Relaxed structures: Pnma YAlO3(100) on R-3m RbSmO2(10-14)

2 cells of YAlO3(100) on 3 of RbSmO2(10-14), with [010] along [20-2-1]; the film is strained by +4.7% and +3.7% in the plane and −2.7% along its normal. The learned potential PET-MAD placed the film on the substrate, for up to three pairs of terminations. DFT then relaxed up to 6 Å on each side of the interface, with the rest of the substrate held and the rest of the film rigid, and the same atoms of each slab alone.

The interface (28 Al, 126 O, 21 Rb, 21 Sm and 28 Y atoms), relaxed in r2SCAN+rVV10:
224
Lattice="0 7.7012 0 -10.7161 0 0 0 0 50.4" pbc="T T F"
Rb -10.707 5.52 7.46
Rb -7.135 5.52 7.46
Rb -3.563 5.52 7.46
O -8.933 0.279 7.712
O -5.361 0.279 7.712
O -1.789 0.279 7.712
Sm -7.147 1.642 7.952
Sm -3.575 1.642 7.952
Sm -0.003 1.642 7.952
O -8.93 3.217 8.057
O -5.358 3.217 8.057
O -1.786 3.217 8.057
O -7.144 1.851 10.108
O -3.572 1.851 10.108
O 0 1.851 10.108
Sm -8.932 3.369 10.316
Sm -5.36 3.369 10.316
Sm -1.788 3.369 10.316
Rb -8.926 7.115 10.329
Rb -5.354 7.115 10.329
Rb -1.782 7.115 10.329
O -7.145 4.831 10.6
O -3.573 4.831 10.6
O -0.001 4.831 10.6
O -8.93 3.377 12.631
O -5.358 3.377 12.631
O -1.786 3.377 12.631
Rb -7.144 1.074 12.87
Rb -3.572 1.074 12.87
Rb 0 1.074 12.87
Sm -7.144 4.925 12.87
Sm -3.572 4.925 12.87
Sm 0 4.925 12.87
O -8.93 6.472 13.11
O -5.358 6.472 13.11
O -1.786 6.472 13.11
O -7.144 5.033 15.243
O -3.572 5.033 15.243
O 0 5.033 15.243
Rb -8.93 2.731 15.483
Rb -5.358 2.731 15.483
Rb -1.786 2.731 15.483
Sm -8.93 6.581 15.483
Sm -5.358 6.581 15.483
Sm -1.786 6.581 15.483
O -7.144 0.428 15.722
O -3.572 0.428 15.722
O 0 0.428 15.722
O -8.93 6.69 17.856
O -5.358 6.69 17.856
O -1.786 6.69 17.856
Sm -7.144 0.537 18.095
Sm -3.572 0.537 18.095
Sm 0 0.537 18.095
Rb -7.144 4.387 18.095
Rb -3.572 4.387 18.095
Rb 0 4.387 18.095
O -8.93 2.085 18.335
O -5.358 2.085 18.335
O -1.786 2.085 18.335
O -7.163 0.636 20.449
O -3.554 0.634 20.447
O -10.709 0.621 20.463
Sm -5.371 2.137 20.679
Sm -8.936 2.2 20.747
Sm -1.766 2.154 20.713
Rb -8.911 6.04 20.719
Rb -5.366 6.014 20.678
Rb -1.807 6.09 20.809
O -3.532 3.745 20.943
O -7.161 3.687 20.993
O -0.012 3.774 21.123
O -5.253 2.199 22.961
O -1.781 2.236 23.015
O -8.967 2.264 23.075
Sm -3.636 3.805 23.169
O -5.36 5.22 23.258
Rb -7.082 7.58 23.295
Sm -7.018 3.65 23.401
Rb -10.645 7.664 23.446
Sm -0.069 3.61 23.513
Rb -3.651 0.054 23.682
O -1.925 5.206 24.036
O -8.522 5.13 24.446
O -6.384 3.241 25.712
O -0.766 3.223 25.729
O -6.375 7.499 25.809
O -0.978 7.539 25.833
Y -1.826 5.389 26.217
Y -7.417 5.399 26.303
O -4.264 1.509 26.538
O -9.593 1.482 26.717
Al -4.898 3.357 26.791
O -5.136 5.346 26.825
Al -4.896 7.372 26.841
Y -7.356 1.502 26.918
Y -2.019 1.545 26.886
Al -10.14 3.298 26.898
O -10.456 5.421 26.916
Al -10.227 7.393 26.908
O -3.16 3.738 27.548
O -3.201 6.972 27.617
O -8.531 3.753 27.687
O -8.539 6.976 27.703
O -5.865 3.057 28.287
O -0.508 3.078 28.32
O -5.852 7.65 28.34
O -0.511 7.656 28.373
Y -4.689 5.369 29.039
Y -10.091 5.373 29.123
O -7.885 1.516 29.226
O -2.558 1.522 29.173
Al -7.436 3.444 29.288
Al -2.091 3.441 29.269
Al -7.441 7.282 29.297
Al -2.105 7.294 29.275
O -6.984 5.359 29.407
O -1.673 5.359 29.397
Y -10.135 1.514 29.564
Y -4.8 1.519 29.568
O -3.653 3.771 30.323
O -3.653 6.958 30.339
O -8.999 3.781 30.36
O -9.001 6.948 30.367
O -6.323 3.092 30.821
O -0.978 3.1 30.823
O -6.337 7.627 30.838
O -0.992 7.62 30.841
Y -7.499 5.364 31.681
Y -2.141 5.364 31.681
O -9.658 1.513 31.784
O -4.3 1.513 31.784
Al -10.119 3.438 31.885
Al -4.761 3.438 31.885
Al -10.118 7.289 31.885
Al -4.761 7.289 31.885
O -10.58 5.364 31.985
O -5.222 5.364 31.985
Y -7.381 1.513 32.086
Y -2.022 1.513 32.086
O -8.565 3.79 32.969
O -3.207 3.79 32.969
O -8.565 6.936 32.969
O -3.207 6.936 32.969
O -5.886 3.084 33.38
O -0.528 3.084 33.38
O -5.885 7.642 33.381
O -0.527 7.642 33.381
Y -10.058 5.363 34.265
Y -4.7 5.363 34.265
O -7.9 1.514 34.364
O -2.542 1.514 34.364
Al -7.438 3.438 34.465
Al -2.08 3.438 34.465
Al -7.439 7.288 34.465
Al -2.081 7.288 34.465
O -6.977 5.364 34.567
O -1.619 5.364 34.567
Y -10.177 1.513 34.669
Y -4.819 1.513 34.669
O -8.992 3.79 35.552
O -3.634 3.79 35.552
O -8.992 6.936 35.552
O -3.634 6.936 35.552
O -6.313 3.086 35.962
O -0.955 3.086 35.962
O -6.314 7.642 35.963
O -0.956 7.642 35.963
Y -7.499 5.364 36.844
Y -2.141 5.364 36.844
O -9.658 1.513 36.948
O -4.3 1.513 36.948
Al -10.119 3.438 37.049
Al -4.761 3.438 37.049
Al -10.118 7.289 37.049
Al -4.761 7.289 37.049
O -10.58 5.364 37.148
O -5.222 5.364 37.148
Y -7.381 1.513 37.249
Y -2.022 1.513 37.249
O -8.565 3.79 38.133
O -3.207 3.79 38.133
O -8.565 6.936 38.132
O -3.207 6.936 38.132
O -5.906 3.084 38.554
O -0.547 3.084 38.554
O -5.904 7.641 38.554
O -0.546 7.641 38.554
Y -10.077 5.363 39.408
Y -4.719 5.363 39.408
O -7.878 1.512 39.614
O -2.52 1.512 39.614
Al -7.431 3.472 39.658
Al -2.074 3.472 39.658
O -6.974 5.362 39.744
O -1.616 5.362 39.744
Al -7.431 7.253 39.658
Al -2.073 7.253 39.658
Y -10.235 1.513 39.866
Y -4.877 1.513 39.866
O -9.011 3.792 40.617
O -3.653 3.792 40.617
O -9.008 6.929 40.619
O -3.65 6.929 40.619
O -6.297 3.131 41.248
O -0.939 3.131 41.248
O -6.298 7.593 41.249
O -0.94 7.593 41.249
O -9.83 1.511 42.091
O -4.472 1.511 42.091
Al -9.985 3.556 42.124
Al -4.627 3.556 42.124
Y -7.493 5.368 42.136
Y -2.135 5.368 42.136
Al -9.982 7.171 42.124
Al -4.625 7.171 42.124
O -10.569 5.364 42.319
O -5.212 5.364 42.319
Y -7.67 1.515 42.362
Y -2.312 1.515 42.362
O -8.456 3.554 43.116
O -3.098 3.554 43.116
O -8.454 7.173 43.118
O -3.096 7.173 43.118

The strained slab of Pnma YAlO3(100) alone (28 Al, 84 O and 28 Y atoms), relaxed in r2SCAN+rVV10:
140
Lattice="0 7.7012 0 -10.7161 0 0 0 0 30.72" pbc="T T F"
O -6.41 3.24 6.735
O -1.051 3.24 6.735
O -6.41 7.332 6.736
O -1.052 7.332 6.737
O -9.664 1.435 7.519
O -4.307 1.435 7.519
Y -7.198 5.287 7.484
Y -1.84 5.287 7.485
Y -7.385 1.437 7.689
Y -2.028 1.437 7.688
Al -10.246 3.239 7.72
Al -4.888 3.24 7.72
O -10.396 5.286 7.746
O -5.038 5.285 7.747
Al -10.246 7.334 7.72
Al -4.888 7.333 7.72
O -8.572 3.66 8.574
O -3.214 3.659 8.574
O -8.572 6.911 8.575
O -3.215 6.911 8.575
O -5.854 3.007 9.229
O -0.495 3.008 9.23
O -5.853 7.563 9.231
O -0.494 7.562 9.231
Y -10.009 5.287 9.967
Y -4.652 5.287 9.968
O -7.889 1.435 10.085
O -2.53 1.435 10.084
Al -7.441 3.324 10.174
Al -2.083 3.324 10.174
O -7 5.286 10.186
O -1.642 5.286 10.186
Al -7.441 7.248 10.174
Al -2.083 7.248 10.174
Y -10.137 1.436 10.429
Y -4.778 1.436 10.429
O -8.976 3.707 11.253
O -3.618 3.706 11.253
O -8.975 6.865 11.254
O -3.617 6.866 11.254
O -6.327 3.03 11.719
O -0.969 3.03 11.719
O -6.327 7.542 11.719
O -0.969 7.542 11.72
Y -7.488 5.286 12.565
Y -2.13 5.286 12.565
O -9.646 1.436 12.669
O -4.288 1.436 12.669
Al -10.108 3.361 12.77
Al -4.75 3.361 12.77
Al -10.107 7.211 12.77
Al -4.749 7.211 12.77
O -10.569 5.286 12.869
O -5.211 5.286 12.869
Y -7.369 1.435 12.97
Y -2.011 1.435 12.97
O -8.553 3.713 13.854
O -3.195 3.713 13.854
O -8.553 6.858 13.853
O -3.195 6.858 13.853
O -5.875 3.006 14.265
O -0.517 3.006 14.265
O -5.874 7.564 14.265
O -0.515 7.564 14.265
Y -10.046 5.285 15.15
Y -4.689 5.285 15.15
O -7.889 1.436 15.249
O -2.53 1.436 15.249
Al -7.427 3.361 15.349
Al -2.069 3.361 15.349
Al -7.428 7.211 15.35
Al -2.07 7.211 15.35
O -6.965 5.286 15.451
O -1.607 5.286 15.451
Y -10.166 1.435 15.554
Y -4.808 1.435 15.554
O -8.98 3.713 16.437
O -3.622 3.713 16.437
O -8.98 6.858 16.437
O -3.622 6.858 16.437
O -6.302 3.008 16.847
O -0.944 3.008 16.847
O -6.303 7.564 16.847
O -0.944 7.564 16.847
Y -7.488 5.286 17.729
Y -2.13 5.286 17.729
O -9.646 1.436 17.832
O -4.288 1.436 17.832
Al -10.108 3.361 17.934
Al -4.75 3.361 17.934
Al -10.107 7.211 17.934
Al -4.749 7.211 17.934
O -10.569 5.286 18.033
O -5.211 5.286 18.033
Y -7.369 1.435 18.134
Y -2.011 1.435 18.134
O -8.553 3.713 19.017
O -3.195 3.713 19.017
O -8.553 6.858 19.017
O -3.195 6.858 19.017
O -5.894 3.006 19.439
O -0.536 3.006 19.439
O -5.893 7.564 19.439
O -0.535 7.564 19.439
Y -10.066 5.285 20.293
Y -4.708 5.285 20.293
O -7.867 1.435 20.499
O -2.509 1.435 20.499
Al -7.42 3.394 20.543
Al -2.062 3.394 20.543
Al -7.419 7.176 20.543
Al -2.061 7.176 20.543
O -6.962 5.285 20.629
O -1.604 5.285 20.629
Y -10.223 1.436 20.751
Y -4.865 1.436 20.751
O -9 3.714 21.502
O -3.642 3.714 21.502
O -8.996 6.852 21.504
O -3.638 6.852 21.504
O -6.285 3.053 22.133
O -0.927 3.053 22.133
O -6.287 7.516 22.134
O -0.929 7.516 22.134
O -9.819 1.433 22.975
O -4.461 1.433 22.975
Al -9.973 3.478 23.009
Al -4.615 3.478 23.009
Y -7.481 5.29 23.021
Y -2.123 5.29 23.021
Al -9.971 7.093 23.009
Al -4.613 7.093 23.009
Y -7.658 1.437 23.247
Y -2.3 1.437 23.247
O -10.558 5.286 23.204
O -5.2 5.286 23.204
O -8.444 3.476 24.001
O -3.086 3.476 24.001
O -8.443 7.095 24.003
O -3.085 7.095 24.003
